Relaxed structures: P-3m1 MgCl2(0001) on Cmcm DyCl3(001)

10 cells of MgCl2(0001) on 5 of DyCl3(001), with [1-100] along [1-10]; the film is strained by +0.5% and −2.0% in the plane and +0.8% along its normal. The learned potential PET-MAD placed the film on the substrate, for up to three pairs of terminations. DFT then relaxed up to 6 Å on each side of the interface, with the rest of the substrate held and the rest of the film rigid, and the same atoms of each slab alone.

The interface (155 Cl, 25 Dy and 40 Mg atoms), relaxed in r2SCAN+rVV10:
220
Lattice="-1.8885 5.8993 0 -16.9961 -5.8993 0 0 0 57.6" pbc="T T F"
Cl -15.11 -2.031 6.949
Cl -11.333 -2.031 6.949
Cl -7.556 -2.031 6.949
Cl -5.668 3.868 6.949
Cl -1.891 3.868 6.949
Cl -15.109 -4.896 8.488
Cl -13.221 1.003 8.488
Cl -9.444 1.003 8.488
Cl -5.667 1.003 8.488
Cl -1.89 1.003 8.488
Dy -17 -2.992 8.623
Dy -13.223 -2.992 8.623
Dy -9.446 -2.992 8.623
Dy -7.557 2.907 8.623
Dy -3.78 2.907 8.623
Cl -15.11 -1.721 10.166
Cl -11.333 -1.721 10.166
Cl -7.556 -1.72 10.166
Cl -5.667 4.179 10.166
Cl -1.89 4.179 10.166
Cl -16.995 -4.163 11.281
Cl -13.218 -4.163 11.281
Cl -11.329 1.736 11.281
Cl -7.552 1.736 11.281
Cl -3.776 1.736 11.281
Dy -15.108 -2.869 12.849
Dy -11.331 -2.869 12.849
Cl -16.996 -1.013 12.849
Cl -13.219 -1.013 12.849
Cl -9.442 -1.013 12.849
Cl -5.665 -1.013 12.849
Dy -9.442 3.03 12.849
Dy -5.665 3.03 12.849
Dy -1.889 3.03 12.849
Cl -3.777 4.886 12.849
Cl -16.996 -4.157 14.401
Cl -13.219 -4.157 14.401
Cl -11.331 1.742 14.401
Cl -7.554 1.742 14.401
Cl -3.777 1.742 14.401
Cl -15.108 -1.742 15.528
Cl -11.331 -1.742 15.528
Cl -7.554 -1.742 15.528
Cl -5.665 4.157 15.528
Cl -1.889 4.157 15.528
Cl -15.108 -4.886 17.081
Dy -16.996 -3.03 17.081
Dy -13.219 -3.03 17.081
Dy -9.442 -3.03 17.081
Cl -13.219 1.013 17.081
Cl -9.442 1.013 17.081
Cl -5.665 1.013 17.081
Cl -1.889 1.013 17.081
Dy -7.554 2.869 17.081
Dy -3.777 2.869 17.081
Cl -15.108 -1.742 18.633
Cl -11.331 -1.742 18.633
Cl -7.554 -1.742 18.633
Cl -5.665 4.157 18.633
Cl -1.889 4.157 18.633
Cl -16.996 -4.157 19.76
Cl -13.219 -4.157 19.76
Cl -11.331 1.742 19.76
Cl -7.554 1.742 19.76
Cl -3.777 1.742 19.76
Dy -15.108 -2.869 21.312
Dy -11.331 -2.869 21.312
Cl -16.996 -1.013 21.312
Cl -13.219 -1.013 21.312
Cl -9.442 -1.013 21.312
Cl -5.665 -1.013 21.312
Dy -9.442 3.03 21.312
Dy -5.665 3.03 21.312
Dy -1.889 3.03 21.312
Cl -3.777 4.886 21.312
Cl -16.998 -4.152 22.889
Cl -13.225 -4.158 22.886
Cl -11.329 1.734 22.88
Cl -7.548 1.739 22.883
Cl -3.775 1.746 22.888
Cl -11.325 -1.716 23.937
Cl -15.111 -1.702 23.951
Cl -7.546 -1.716 23.963
Cl -5.665 4.187 23.968
Cl -1.889 4.197 23.967
Dy -16.996 -2.952 25.516
Dy -13.223 -2.951 25.499
Dy -9.439 -2.983 25.492
Dy -7.548 2.915 25.513
Dy -3.772 2.937 25.521
Cl -15.109 -4.856 25.708
Cl -13.228 1.028 25.683
Cl -9.437 1.003 25.662
Cl -5.654 1.018 25.694
Cl -1.885 1.032 25.695
Cl -15.11 -1.928 27.139
Cl -11.329 -1.946 27.108
Cl -7.552 -2.024 27.159
Cl -5.661 3.922 27.166
Cl -1.88 3.93 27.169
Cl -0.94 1.459 30.227
Cl -14.509 -3.272 30.32
Cl -17.164 -0.899 30.269
Cl -13.766 0.272 30.337
Cl -4.373 0.284 30.258
Cl -7.027 2.633 30.301
Cl -3.609 3.818 30.258
Cl -11.133 -2.081 30.418
Cl -7.772 -0.884 30.367
Cl -10.404 1.456 30.352
Mg -16.563 -2.879 31.641
Mg -2.969 1.849 31.622
Mg -5.618 4.215 31.643
Mg -2.209 5.386 31.621
Mg -13.166 -1.697 31.741
Mg -15.803 0.657 31.693
Mg -6.367 0.68 31.695
Mg -9.018 3.037 31.718
Mg -9.765 -0.499 31.771
Mg -12.409 1.843 31.759
Cl -15.962 -4.849 33.034
Cl -2.337 -0.111 33.009
Cl -4.972 2.253 33.036
Cl -1.591 3.414 33.01
Cl -12.559 -3.68 33.116
Cl -9.126 -2.482 33.134
Cl -15.207 -1.318 33.072
Cl -5.716 -1.287 33.068
Cl -11.794 -0.119 33.138
Cl -8.371 1.082 33.11
Cl -14.582 -3.289 36.174
Cl -11.183 -2.109 36.174
Cl -17.226 -0.929 36.174
Cl -7.784 -0.929 36.174
Cl -13.827 0.251 36.174
Cl -4.384 0.251 36.174
Cl -10.427 1.431 36.174
Cl -0.985 1.431 36.174
Cl -7.028 2.61 36.174
Cl -3.629 3.79 36.174
Mg -16.602 -2.898 37.554
Mg -13.202 -1.718 37.554
Mg -9.803 -0.538 37.554
Mg -15.846 0.642 37.554
Mg -6.404 0.642 37.554
Mg -12.447 1.822 37.554
Mg -3.005 1.822 37.554
Mg -9.048 3.002 37.554
Mg -5.648 4.181 37.554
Mg -2.249 5.361 37.554
Cl -15.978 -4.867 38.933
Cl -12.579 -3.687 38.933
Cl -9.179 -2.507 38.933
Cl -15.222 -1.327 38.933
Cl -5.78 -1.327 38.933
Cl -11.823 -0.148 38.933
Cl -2.381 -0.148 38.933
Cl -8.424 1.032 38.933
Cl -5.025 2.212 38.933
Cl -1.625 3.392 38.933
Cl -14.582 -3.289 42.063
Cl -11.183 -2.109 42.063
Cl -17.226 -0.929 42.063
Cl -7.784 -0.929 42.063
Cl -13.827 0.251 42.063
Cl -4.384 0.251 42.063
Cl -10.427 1.431 42.063
Cl -0.985 1.431 42.063
Cl -7.028 2.61 42.063
Cl -3.629 3.79 42.063
Mg -16.602 -2.898 43.443
Mg -13.202 -1.718 43.443
Mg -9.803 -0.538 43.443
Mg -15.846 0.642 43.443
Mg -6.404 0.642 43.443
Mg -12.447 1.822 43.443
Mg -3.005 1.822 43.443
Mg -9.048 3.002 43.443
Mg -5.648 4.181 43.443
Mg -2.249 5.361 43.443
Cl -15.978 -4.867 44.822
Cl -12.579 -3.687 44.822
Cl -9.179 -2.507 44.822
Cl -15.222 -1.327 44.822
Cl -5.78 -1.327 44.822
Cl -11.823 -0.148 44.822
Cl -2.381 -0.148 44.822
Cl -8.424 1.032 44.822
Cl -5.025 2.212 44.822
Cl -1.625 3.392 44.822
Cl -14.611 -3.31 47.915
Cl -11.212 -2.13 47.915
Cl -17.255 -0.95 47.915
Cl -7.813 -0.95 47.915
Cl -13.856 0.23 47.915
Cl -4.413 0.23 47.915
Cl -10.456 1.41 47.915
Cl -1.014 1.41 47.915
Cl -7.057 2.59 47.915
Cl -3.658 3.769 47.915
Mg -16.631 -2.918 49.289
Mg -13.232 -1.738 49.289
Mg -9.832 -0.558 49.289
Mg -15.876 0.622 49.289
Mg -6.433 0.622 49.289
Mg -12.476 1.801 49.289
Mg -3.034 1.801 49.289
Mg -9.077 2.981 49.289
Mg -5.678 4.161 49.289
Mg -2.279 5.341 49.289
Cl -16.003 -4.886 50.677
Cl -12.604 -3.706 50.677
Cl -9.205 -2.526 50.677
Cl -15.248 -1.347 50.677
Cl -5.806 -1.347 50.677
Cl -11.849 -0.167 50.677
Cl -2.406 -0.167 50.677
Cl -8.45 1.013 50.677
Cl -5.05 2.193 50.677
Cl -1.651 3.373 50.677

The strained slab of P-3m1 MgCl2(0001) alone (80 Cl and 40 Mg atoms), relaxed in r2SCAN+rVV10:
120
Lattice="-1.8885 5.8993 0 -16.9961 -5.8993 0 0 0 33.6" pbc="T T F"
Cl -14.539 -3.261 6.627
Cl -11.139 -2.08 6.625
Cl -17.182 -0.902 6.628
Cl -7.739 -0.901 6.627
Cl -13.783 0.279 6.625
Cl -4.341 0.279 6.627
Cl -10.384 1.458 6.626
Cl -0.94 1.46 6.628
Cl -6.984 2.639 6.628
Cl -3.585 3.818 6.628
Mg -16.556 -2.865 8.016
Mg -13.158 -1.687 8.011
Mg -9.759 -0.508 8.011
Mg -15.802 0.672 8.012
Mg -6.359 0.672 8.013
Mg -12.403 1.852 8.012
Mg -2.96 1.852 8.014
Mg -9.003 3.032 8.013
Mg -5.604 4.212 8.013
Mg -2.205 5.392 8.014
Cl -15.93 -4.837 9.389
Cl -12.532 -3.658 9.388
Cl -9.133 -2.479 9.387
Cl -15.176 -1.299 9.387
Cl -5.734 -1.298 9.389
Cl -11.777 -0.118 9.387
Cl -2.335 -0.119 9.389
Cl -8.378 1.062 9.388
Cl -4.979 2.241 9.388
Cl -1.58 3.421 9.39
Cl -14.575 -3.287 12.471
Cl -11.176 -2.107 12.471
Cl -17.219 -0.927 12.471
Cl -7.777 -0.927 12.471
Cl -13.82 0.253 12.471
Cl -4.377 0.253 12.471
Cl -10.42 1.432 12.471
Cl -0.978 1.432 12.471
Cl -7.021 2.612 12.471
Cl -3.622 3.792 12.471
Mg -16.595 -2.896 13.851
Mg -13.195 -1.716 13.851
Mg -9.796 -0.536 13.851
Mg -15.839 0.644 13.851
Mg -6.397 0.644 13.851
Mg -12.44 1.824 13.851
Mg -2.998 1.824 13.851
Mg -9.041 3.003 13.851
Mg -5.641 4.183 13.851
Mg -2.242 5.363 13.851
Cl -15.971 -4.865 15.23
Cl -12.572 -3.685 15.23
Cl -9.172 -2.505 15.23
Cl -15.215 -1.325 15.23
Cl -5.773 -1.325 15.23
Cl -11.816 -0.146 15.23
Cl -2.374 -0.146 15.23
Cl -8.417 1.034 15.23
Cl -5.018 2.214 15.23
Cl -1.619 3.394 15.23
Cl -14.575 -3.287 18.36
Cl -11.176 -2.107 18.36
Cl -17.219 -0.927 18.36
Cl -7.777 -0.927 18.36
Cl -13.82 0.253 18.36
Cl -4.377 0.253 18.36
Cl -10.42 1.432 18.36
Cl -0.978 1.432 18.36
Cl -7.021 2.612 18.36
Cl -3.622 3.792 18.36
Mg -16.595 -2.896 19.74
Mg -13.195 -1.716 19.74
Mg -9.796 -0.536 19.74
Mg -15.839 0.644 19.74
Mg -6.397 0.644 19.74
Mg -12.44 1.824 19.74
Mg -2.998 1.824 19.74
Mg -9.041 3.003 19.74
Mg -5.641 4.183 19.74
Mg -2.242 5.363 19.74
Cl -15.971 -4.865 21.119
Cl -12.572 -3.685 21.119
Cl -9.172 -2.505 21.119
Cl -15.215 -1.325 21.119
Cl -5.773 -1.325 21.119
Cl -11.816 -0.146 21.119
Cl -2.374 -0.146 21.119
Cl -8.417 1.034 21.119
Cl -5.018 2.214 21.119
Cl -1.619 3.394 21.119
Cl -14.604 -3.308 24.212
Cl -11.205 -2.128 24.212
Cl -17.248 -0.948 24.212
Cl -7.806 -0.948 24.212
Cl -13.849 0.232 24.212
Cl -4.406 0.232 24.212
Cl -10.449 1.412 24.212
Cl -1.007 1.412 24.212
Cl -7.05 2.591 24.212
Cl -3.651 3.771 24.212
Mg -16.624 -2.916 25.586
Mg -13.225 -1.736 25.586
Mg -9.825 -0.556 25.586
Mg -15.869 0.624 25.586
Mg -6.426 0.623 25.586
Mg -12.469 1.803 25.586
Mg -3.027 1.803 25.586
Mg -9.07 2.983 25.586
Mg -5.671 4.163 25.586
Mg -2.272 5.343 25.586
Cl -15.996 -4.884 26.975
Cl -12.597 -3.704 26.975
Cl -9.198 -2.524 26.975
Cl -15.241 -1.345 26.975
Cl -5.799 -1.345 26.975
Cl -11.842 -0.165 26.975
Cl -2.4 -0.165 26.975
Cl -8.443 1.015 26.975
Cl -5.043 2.195 26.975
Cl -1.644 3.375 26.975
